Relaxed surfaces of HfTi2O6 (C2/m)

Miller indices refer to the conventional cell with roughly a = 10.6 Å, b = 3.8 Å, c = 11.5 Å, beta = 111.3°. A slab's termination, or an adsorbate's site, needn't be the most stable one. Unless it was free, the lattice is the bulk crystal's, which may come from another functional.

A (110) slab (6 Hf, 36 O and 12 Ti atoms), relaxed in r2SCAN+rVV10:
54
Lattice="5.6353 0 0 -1.8639 10.82 0 0 0 24.6269" pbc="T T F"
O 1.278 0.523 7.382
O 2.618 4.21 7.677
O 3.848 7.626 7.667
O 3.986 1.668 8.198
O 0.908 8.631 8.185
Hf 1.028 10.695 8.228
O -0.355 5.211 8.332
Ti 4.121 3.637 8.533
Ti -0.255 7.121 8.55
O 2.926 9.985 8.913
Hf 0.165 0.975 8.959
O 0.402 3 9.01
Ti 2.716 8.073 9.031
Ti 1.465 4.572 9.074
O 1.651 6.471 9.1
O 1.977 0.234 9.886
O 3.212 3.914 10.037
O -1.182 7.492 10.034
O 5.434 1.054 11.036
O 1.115 4.682 11.126
O 2.353 8.241 11.099
Hf 1.542 0.372 11.912
Ti 2.76 4.1 12.021
Ti 4.017 7.612 11.998
O 2.529 2.174 12.059
O 3.816 5.721 12.076
O -0.55 9.186 12.07
O 4.616 3.496 12.557
Ti 0.05 5.07 12.629
O 0.251 6.96 12.551
Ti 1.307 8.581 12.606
O 1.538 10.507 12.568
Hf 4.388 1.489 12.715
O 1.713 4.44 13.528
O 2.951 8 13.501
O 0.496 0.808 13.591
O -0.387 5.189 14.593
O 0.854 8.767 14.59
O 3.954 1.627 14.741
O 2.416 6.211 15.527
Ti 1.351 4.608 15.596
Ti 2.601 8.11 15.552
O 3.665 9.682 15.617
Hf 0.13 0.886 15.668
O 1.14 2.696 15.713
Ti 4.321 5.56 16.077
Ti -0.055 9.045 16.094
O -1.214 7.471 16.295
O 1.944 0.193 16.429
Hf 3.038 1.986 16.399
O 3.159 4.051 16.442
O 1.448 8.472 16.95
O 0.219 5.056 16.96
O 4.653 1.339 17.245

A (001) slab (2 Hf, 12 O and 4 Ti atoms), relaxed in r2SCAN+rVV10:
18
Lattice="3.879 0 0 -1.9395 5.291 0 0 0 24.5853" pbc="T T F"
O 1.94 3.992 7.554
O 0 1.832 8.241
Ti 1.94 2.37 8.407
O 1.94 0.351 8.857
Ti 1.94 5.265 8.913
O 1.94 3.314 9.893
O 0 0.374 10.947
Hf 1.94 3.845 11.897
O 0 3.409 11.969
O 1.94 1.882 12.616
Hf 0 1.446 12.689
O 1.94 4.917 13.638
O 0 1.977 14.692
Ti 0 0.026 15.672
O 0 4.94 15.729
Ti 0 2.921 16.178
O 1.94 3.459 16.344
O 0 1.299 17.031

A (20-3) slab (6 Hf, 36 O and 12 Ti atoms), relaxed in r2SCAN+rVV10 with the first 18 atoms held:
54
Lattice="3.879 0 0 -1.9395 15.9916 0 0 0 24.6693" pbc="T T F"
O 1.94 12.18 11.051
O 1.94 1.388 11.179
O 0 6.646 11.212
Ti 1.94 14.072 11.849
Hf 0 8.577 11.948
Ti 1.94 3.341 11.959
O 0 14.44 12.006
O 0 3.728 12.105
O 1.94 9.039 12.051
O 0 10.575 12.618
O 1.94 15.886 12.564
Ti 1.94 0.282 12.711
O 1.94 5.174 12.664
Hf 1.94 11.037 12.721
Ti 0 5.542 12.82
O 1.94 2.234 13.49
O 1.94 12.968 13.458
O 0 7.434 13.619
O 0 8.501 7.559
O 1.94 2.645 7.683
O 1.94 13.645 7.658
O 0 5.131 8.078
O 0 15.763 8.347
Hf 1.94 4.485 8.359
O 1.94 10.556 8.37
Ti 0 10.057 8.46
Ti 1.94 15.282 8.469
O 1.94 6.574 8.993
Hf 0 7.105 9.041
O 0 12.033 8.971
O 0 1.2 9.122
Ti 1.94 12.419 9.068
Ti 1.94 1.56 9.163
O 1.94 3.599 10.048
O 0 9.029 9.953
O 1.94 14.374 9.986
O 1.94 0.023 14.621
O 0 5.24 14.683
O 1.94 10.585 14.717
Ti 1.94 2.062 15.506
O 0 2.423 15.547
Ti 0 7.195 15.601
Hf 1.94 12.509 15.629
O 1.94 7.581 15.698
O 0 13.04 15.676
Ti 0 4.332 16.2
Ti 1.94 9.557 16.209
O 1.94 3.851 16.322
O 0 9.058 16.299
Hf 0 15.129 16.31
O 1.94 14.483 16.592
O 1.94 0.977 16.986
O 0 5.969 17.011
O 1.94 11.113 17.11

A (51-1) slab (12 Hf, 72 O and 24 Ti atoms), relaxed in r2SCAN+rVV10:
108
Lattice="11.0471 0 0 5.329 10.8602 0 0 0 25.6003" pbc="T T F"
O 5.855 0.021 6.949
O 11.265 1.508 7.461
O 4.251 2.797 7.545
Hf 4.268 0.896 7.678
O 6.723 3.938 7.909
O 11.872 4.916 7.877
Ti 11.085 3.202 8.074
O 4.877 6.038 8.241
O 9.37 3.419 8.429
Ti 4.997 4.229 8.51
O 7.338 7.384 8.453
O 12.294 8.36 8.452
O 5.391 9.384 8.528
O 2.652 0.194 8.604
Ti 11.613 6.628 8.579
Hf 12.183 10.407 8.612
Hf 0.607 0.324 9.05
O 9.935 6.758 8.986
Ti 5.569 7.593 8.986
O 7.647 1.341 9.211
Ti 7.746 3.399 9.277
O 5.131 0.196 9.38
O 11.951 2.743 9.618
O 3.339 4.191 9.726
Ti 8.287 6.974 9.912
O 5.727 3.537 10.146
O 8.093 5.09 10.177
O 12.52 6.279 10.159
O 3.913 7.74 10.214
Ti 12.64 4.318 10.407
O 10.212 0.563 10.526
O 13.042 9.876 10.485
O 8.905 8.679 10.624
Hf 8.846 10.691 10.648
O 6.341 7.268 10.705
Ti 13.208 8.016 10.818
O 1.583 0.044 10.938
Hf 8.312 0.916 11.18
O 8.487 2.912 11.189
Ti 4.276 3.616 11.332
O 3.937 1.716 11.418
O 10.917 4.442 11.433
Ti 9.04 4.621 11.854
O 9.161 6.531 11.878
Ti 4.854 7.306 11.88
O 11.564 8.112 11.939
O 2.312 3.909 11.995
O 4.659 5.403 11.987
Hf 0.157 0.237 12.374
Ti 9.748 8.213 12.396
O 13.951 7.627 12.46
O 5.271 9.06 12.541
O 9.694 10.229 12.459
O 6.817 0.912 12.607
O 9.299 0.515 12.993
O 11.75 2.058 13.141
O 5.127 3.227 13.06
O 7.493 4.66 13.14
Hf 4.912 1.19 13.226
Ti 11.696 4.074 13.204
O 5.738 6.884 13.613
O 8.086 8.378 13.606
O 9.88 4.175 13.662
Ti 5.543 4.981 13.72
O 12.284 5.756 13.723
Ti 12.404 7.666 13.746
O 10.527 7.845 14.168
O 6.461 10.571 14.182
Ti 6.122 8.671 14.268
Hf 7.804 0.511 14.42
O 12.957 9.375 14.412
O 3.485 1.383 14.663
Ti 8.236 4.271 14.782
O 4.057 5.019 14.895
Hf 1.552 1.596 14.952
O 12.539 3.609 14.976
O 5.903 0.864 15.074
O 8.403 2.411 15.115
Ti 8.804 7.969 15.193
O 6.484 4.547 15.386
O 8.924 6.008 15.441
O 13.352 7.197 15.424
O 4.67 8.75 15.454
Ti 13.157 5.313 15.688
O 7.058 8.096 15.875
O 9.494 9.544 15.982
O 10.985 1.231 16.221
Ti 13.698 8.889 16.323
O 8.469 0.086 16.389
Hf 4.462 1.103 16.55
Ti 4.828 4.694 16.615
O 11.509 5.529 16.614
O 2.416 1.233 16.997
Hf 9.262 1.88 16.988
Ti 9.832 5.66 17.021
O 5.006 2.903 17.072
O 9.15 3.927 17.148
O 3.059 4.903 17.147
Ti 5.401 8.059 17.09
O 12.074 8.868 17.171
O 5.52 6.249 17.359
Ti 10.359 9.086 17.526
O 9.572 7.371 17.723
O 14.721 8.349 17.692
Hf 0.8 0.531 17.923
O 6.146 9.49 18.055
O 10.179 10.779 18.139
O 10.261 1.406 18.651

A (111) slab (8 Hf, 48 O and 16 Ti atoms), relaxed in r2SCAN+rVV10:
72
Lattice="5.6353 0 0 2.4364 11.8493 0 0 0 29.4673" pbc="T T F"
O 6.847 6.532 7.767
O 3.981 7.443 8.229
O 5.502 2.677 8.49
Ti 2.729 6.1 8.669
O 2.644 4.051 8.892
Ti 5.549 7.008 9.034
Hf 1.52 2.36 9.435
O 4.765 5.493 9.484
Hf 4.407 3.556 9.894
O 6.743 11.128 9.93
O 1.405 0.382 10.038
O 1.932 6.654 10.139
O 3.373 1.892 10.415
O 5.489 7.988 10.76
O 6.266 3.166 10.946
Ti 2.67 10.972 10.877
Ti 3.213 0.14 11.125
O 2.594 9.111 11.291
O 4.572 10.529 11.669
O 4.092 4.286 11.844
Ti 7.161 7.56 11.801
Ti 4.404 8.729 12.196
O 7.404 11.81 12.184
O 1.215 5.744 12.482
O 3.335 7.181 12.573
Hf 5.882 3.946 12.822
O 2.867 0.931 13.066
O 6.098 8.37 13.146
Hf 3.066 5.278 13.292
O 5.637 2.121 13.676
O 2.073 3.523 13.747
Ti 4.537 0.6 14.05
O 4.034 9.389 14.06
O 4.843 4.853 14.284
Ti 1.821 1.733 14.433
O 6.785 10.66 14.642
O 0.776 0.151 14.826
Ti 5.739 9.077 15.034
O 2.718 5.957 15.183
O 3.527 1.421 15.407
Ti 3.023 10.21 15.417
O 5.488 7.288 15.72
O 1.923 8.69 15.791
Hf 4.495 5.532 16.175
O 1.462 2.44 16.321
O 4.693 9.879 16.401
Hf 1.678 6.865 16.645
O 4.226 3.629 16.895
O 6.346 5.067 16.986
Ti 3.157 2.082 17.271
O 2.593 10.85 17.283
O 3.469 6.524 17.623
Ti 6.035 3.25 17.667
O 2.989 0.282 17.799
O 4.967 1.7 18.177
Ti 4.348 10.671 18.342
O 6.93 7.644 18.521
Ti 7.327 11.688 18.59
O 2.072 2.823 18.708
O 4.187 8.918 19.052
O 5.629 4.156 19.329
O 6.156 10.429 19.43
O 3.254 11.531 19.537
Hf 3.154 7.254 19.573
O 2.795 5.318 19.984
Hf 6.041 8.45 20.032
Ti 2.012 3.803 20.433
O 4.917 6.76 20.575
Ti 4.832 4.71 20.798
O 2.059 8.134 20.977
O 3.58 3.367 21.238
O 6.349 4.279 21.7

A (201) slab (6 Hf, 36 O and 12 Ti atoms), relaxed in r2SCAN+rVV10:
54
Lattice="3.879 0 0 1.9395 14.2055 0 0 0 26.4783" pbc="T T F"
O 1.94 12.543 7.766
O 1.94 1.891 7.896
O 3.879 4.018 7.906
O 3.879 10.192 7.879
Ti 3.879 2.297 7.97
Hf 3.879 12.105 8.255
O 3.879 7.234 8.766
Ti 3.879 5.53 9.132
O 1.94 5.334 9.419
Hf 3.879 9.134 9.508
O 3.879 13.762 9.621
O 3.879 1.686 9.678
Ti 1.94 1.353 10.121
O 1.94 9.033 10.106
O 3.879 11.326 10.213
O 1.94 3.003 11.036
O 3.879 5.057 10.967
Ti 1.94 4.916 11.306
Ti 3.879 12.798 11.307
O 3.879 8.733 11.706
O 1.94 12.788 11.692
O 1.94 0.672 11.828
O 1.94 6.543 12.221
Hf 1.94 8.6 12.186
Ti 1.94 2.315 12.933
O 1.94 4.208 13.171
O 3.879 12.339 13.226
O 3.879 2.205 13.253
O 1.94 10.336 13.307
Ti 1.94 12.229 13.546
Hf 1.94 5.944 14.292
O 1.94 8 14.257
O 1.94 13.872 14.651
O 1.94 1.756 14.786
O 3.879 5.811 14.772
Ti 3.879 1.746 15.172
Ti 1.94 9.627 15.172
O 1.94 11.541 15.443
O 3.879 9.487 15.511
O 3.879 3.218 16.266
O 1.94 5.511 16.372
Ti 1.94 13.191 16.358
O 3.879 12.857 16.801
O 3.879 0.782 16.858
Hf 3.879 5.41 16.971
O 1.94 9.21 17.06
Ti 3.879 9.014 17.346
O 3.879 7.309 17.712
Hf 3.879 2.439 18.223
Ti 3.879 12.247 18.508
O 3.879 4.352 18.6
O 3.879 10.525 18.573
O 1.94 12.653 18.583
O 1.94 2.001 18.713

A (201) slab (10 Hf, 60 O and 20 Ti atoms), relaxed in r2SCAN+rVV10:
90
Lattice="3.879 0 0 1.9395 14.2055 0 0 0 34.4724" pbc="T T F"
O 1.94 12.576 7.795
O 1.94 1.918 7.86
Ti 3.879 2.338 7.926
O 3.879 4.058 7.85
O 3.879 10.227 7.937
Hf 3.879 12.143 8.293
O 3.879 7.306 8.802
Ti 3.879 5.589 9.075
O 1.94 5.365 9.334
O 3.879 1.716 9.629
Hf 3.879 9.202 9.582
O 3.879 13.789 9.642
Ti 1.94 1.366 10.058
O 1.94 9.102 10.176
O 3.879 11.388 10.261
O 3.879 5.099 10.9
O 1.94 3.041 10.966
Ti 1.94 4.936 11.21
Ti 3.879 12.84 11.398
O 1.94 0.715 11.796
O 3.879 8.907 11.803
O 1.94 12.809 11.796
O 1.94 6.654 12.088
Hf 1.94 8.742 12.27
Ti 1.94 2.347 12.882
O 1.94 4.248 13.07
O 3.879 2.19 13.2
O 3.879 12.348 13.287
O 1.94 10.37 13.521
Ti 1.94 12.236 13.671
Hf 1.94 6.057 14.065
O 1.94 8.069 14.316
O 3.879 5.923 14.512
O 1.94 1.631 14.678
O 1.94 13.79 14.773
Ti 3.879 1.45 15.026
Ti 1.94 9.608 15.444
O 1.94 11.509 15.656
O 3.879 9.452 15.853
O 1.94 5.335 16.037
O 3.879 3.134 16.057
Hf 3.879 5.167 16.474
Ti 1.94 13.025 16.779
O 3.879 0.724 16.895
O 3.879 12.9 17.181
O 1.94 8.916 17.291
O 3.879 6.886 17.577
Ti 3.879 8.79 17.693
Hf 3.879 2.443 17.998
O 1.94 2.275 18.435
O 3.879 4.476 18.415
O 1.94 12.364 18.62
O 3.879 10.306 18.817
Ti 3.879 12.207 19.029
Ti 3.879 6.16 19.446
O 3.879 8.026 19.699
O 1.94 5.979 19.794
O 3.879 1.687 19.961
O 3.879 13.747 20.156
Hf 1.94 1.553 20.407
Ti 3.879 9.579 20.801
O 3.879 11.446 20.952
O 1.94 9.467 21.185
O 3.879 5.42 21.273
O 1.94 3.362 21.402
Ti 1.94 5.263 21.59
Hf 3.879 13.074 22.203
O 1.94 0.956 22.384
O 1.94 6.895 22.676
O 3.879 9.006 22.676
O 1.94 12.909 22.669
Ti 1.94 8.975 23.075
Ti 1.94 2.674 23.263
O 1.94 4.569 23.507
O 3.879 2.511 23.572
O 1.94 10.428 24.212
O 3.879 12.713 24.296
Ti 1.94 6.244 24.415
O 3.879 5.894 24.843
O 1.94 8.027 24.83
Hf 1.94 12.613 24.891
O 1.94 2.245 25.138
Ti 3.879 2.021 25.397
O 3.879 0.304 25.671
Hf 1.94 9.672 26.179
Ti 3.879 5.272 26.546
O 1.94 11.589 26.536
O 3.879 3.552 26.622
O 1.94 5.692 26.612
O 3.879 9.239 26.678

A (511) slab (14 Hf, 84 O and 28 Ti atoms), relaxed in r2SCAN+rVV10:
126
Lattice="11.0471 0 0 -1.4813 12.0062 0 0 0 27.7067" pbc="T T F"
O 1.091 11.487 7.844
O -1.169 9.581 7.962
O 0.696 7.653 8.309
O 0.037 3.779 8.402
O 9.327 6.207 8.355
Ti -0.593 11.161 8.476
O 5.272 4.715 8.593
Ti 9.917 7.837 8.772
O 8.556 2.162 8.873
Hf 4.512 2.944 8.901
Hf 9.246 4.161 8.895
O 2.696 3.293 9.119
O 10.575 0.192 9.247
O 4.629 0.909 9.241
Ti 2.047 11.36 9.448
O 6.644 10.77 9.461
Ti 8.652 0.562 9.746
O 2.401 9.562 9.741
O 5.923 7.485 9.798
Ti 1.423 7.836 9.911
O 8.41 8.535 9.932
Hf 1.075 3.903 10.065
O 7.683 4.784 10.092
O 0.292 11.37 10.145
Hf 5.823 5.569 10.293
O 1.591 5.941 10.308
Ti 6.574 9.108 10.3
O -0.265 8.142 10.535
O 5.209 3.04 10.706
O 10.115 4.29 10.707
O 7.065 0.878 10.89
O 0.949 2.025 11.02
Ti 0.267 0.292 11.167
Ti 5.235 1.262 11.317
O 2.933 11.524 11.277
O 4.951 9.491 11.444
O 9.479 0.707 11.462
O 4.274 5.701 11.673
O 2.464 7.983 11.685
Ti 9.139 8.637 11.681
O 9.637 10.47 11.809
Ti 3.105 9.728 11.876
Hf 8.593 4.811 11.974
O 7.31 9.033 12.076
O 1.853 4.03 12.163
O 9.106 6.796 12.224
O 6.708 5.402 12.286
Hf 2.349 6.007 12.263
O 3.629 1.794 12.451
Ti 7.869 1.097 12.665
O 8.394 2.922 12.743
O 1.216 0.395 12.84
Ti 1.837 2.277 12.842
O 6.035 1.413 13.047
O 1.484 10.117 13.064
Ti 5.743 9.463 13.235
O 6.314 11.306 13.323
O -0.954 8.765 13.478
Ti -0.303 10.548 13.487
Hf 5.218 5.66 13.577
O 0.856 6.468 13.591
O 3.893 9.817 13.643
O 5.654 7.668 13.834
O 9.551 4.829 13.872
O 0.265 2.681 14.064
O 3.302 6.029 14.116
Hf 9.987 6.837 14.129
Ti 4.461 1.95 14.22
O 5.112 3.732 14.229
O 8.891 1.191 14.384
Ti 9.462 3.034 14.472
O 2.674 2.38 14.643
O 9.17 11.084 14.66
O 4.423 0.096 14.867
Ti 2.321 10.22 14.864
O 6.811 9.575 14.963
Ti 7.336 11.4 15.042
O 0.529 10.704 15.256
Hf 1.809 6.49 15.444
O 8.497 7.095 15.421
O 6.099 5.701 15.482
O 2.305 8.467 15.543
O 7.895 3.464 15.631
Hf 6.612 7.686 15.732
Ti 1.053 2.769 15.83
O 5.568 2.027 15.898
Ti 6.066 3.86 16.025
O 1.693 4.514 16.022
O -0.116 6.797 16.034
O 5.726 11.79 16.245
O 10.254 3.006 16.263
O 1.225 0.973 16.43
Ti -1.077 11.235 16.39
Ti 5.372 0.198 16.54
O 3.209 10.472 16.687
O 8.14 11.619 16.817
O 5.09 8.207 17
O -1.051 9.457 17
O 4.423 4.355 17.172
Ti 8.631 3.389 17.407
O 2.567 6.556 17.399
Hf 9.382 6.928 17.414
O 3.866 1.127 17.562
O 7.522 7.713 17.614
Hf 3.083 8.594 17.642
O 6.795 3.962 17.775
Ti 2.735 4.661 17.795
O 9.282 5.012 17.909
O 1.757 2.935 17.965
Ti 6.553 11.935 17.961
O 8.561 1.727 18.246
Ti 2.111 1.138 18.258
O 6.112 0.299 18.46
O -0.471 11.588 18.466
O 1.462 9.204 18.588
Hf 5.959 8.336 18.812
Hf -0.354 9.553 18.806
O 6.649 10.335 18.834
Ti 5.288 4.66 18.935
O 9.932 7.782 19.113
Ti 4.751 1.336 19.23
O 4.121 8.718 19.305
O 3.462 4.844 19.398
O 5.878 6.29 19.352
O 5.327 2.917 19.744
O 3.067 1.01 19.862

A (100) slab (6 Hf, 36 O and 12 Ti atoms), relaxed in r2SCAN+rVV10:
54
Lattice="3.879 0 0 0 11.4584 0 0 0 28.376" pbc="T T F"
O 0 1.146 7.456
O 0 8.366 7.537
O 0 4.72 7.629
Hf 0 10.668 7.832
Ti 0 3.004 8.182
Ti 0 6.706 8.182
O 1.94 10.447 8.253
O 1.94 2.894 8.573
O 1.94 6.562 8.554
O 0 10.756 9.848
O 0 2.998 10.106
O 0 6.748 10.105
Hf 1.94 10.628 10.422
Ti 1.94 2.966 10.471
Ti 1.94 6.651 10.457
O 1.94 8.62 10.818
O 1.94 1.139 10.959
O 1.94 4.819 10.954
O 1.94 6.656 12.493
O 1.94 10.668 12.489
O 1.94 2.961 12.578
Hf 1.94 8.638 12.896
Ti 1.94 1.101 12.997
Ti 1.94 4.815 13.014
O 0 1.061 13.394
O 0 4.832 13.423
O 0 8.735 13.373
O 1.94 1.062 14.953
O 1.94 4.833 14.982
O 1.94 8.617 15.003
Ti 0 1.079 15.362
Ti 0 4.793 15.379
Hf 0 8.715 15.48
O 0 2.933 15.798
O 0 6.684 15.887
O 0 10.697 15.882
O 0 1.075 17.422
O 0 4.755 17.417
O 0 8.733 17.558
Ti 0 2.928 17.905
Ti 0 10.702 17.919
Hf 0 6.724 17.954
O 1.94 2.896 18.27
O 1.94 10.604 18.271
O 1.94 6.596 18.528
O 0 3 19.803
O 0 10.791 19.822
O 0 6.905 20.123
Ti 1.94 2.89 20.194
Ti 1.94 10.647 20.194
Hf 1.94 6.684 20.544
O 1.94 1.174 20.747
O 1.94 8.986 20.839
O 1.94 4.748 20.92
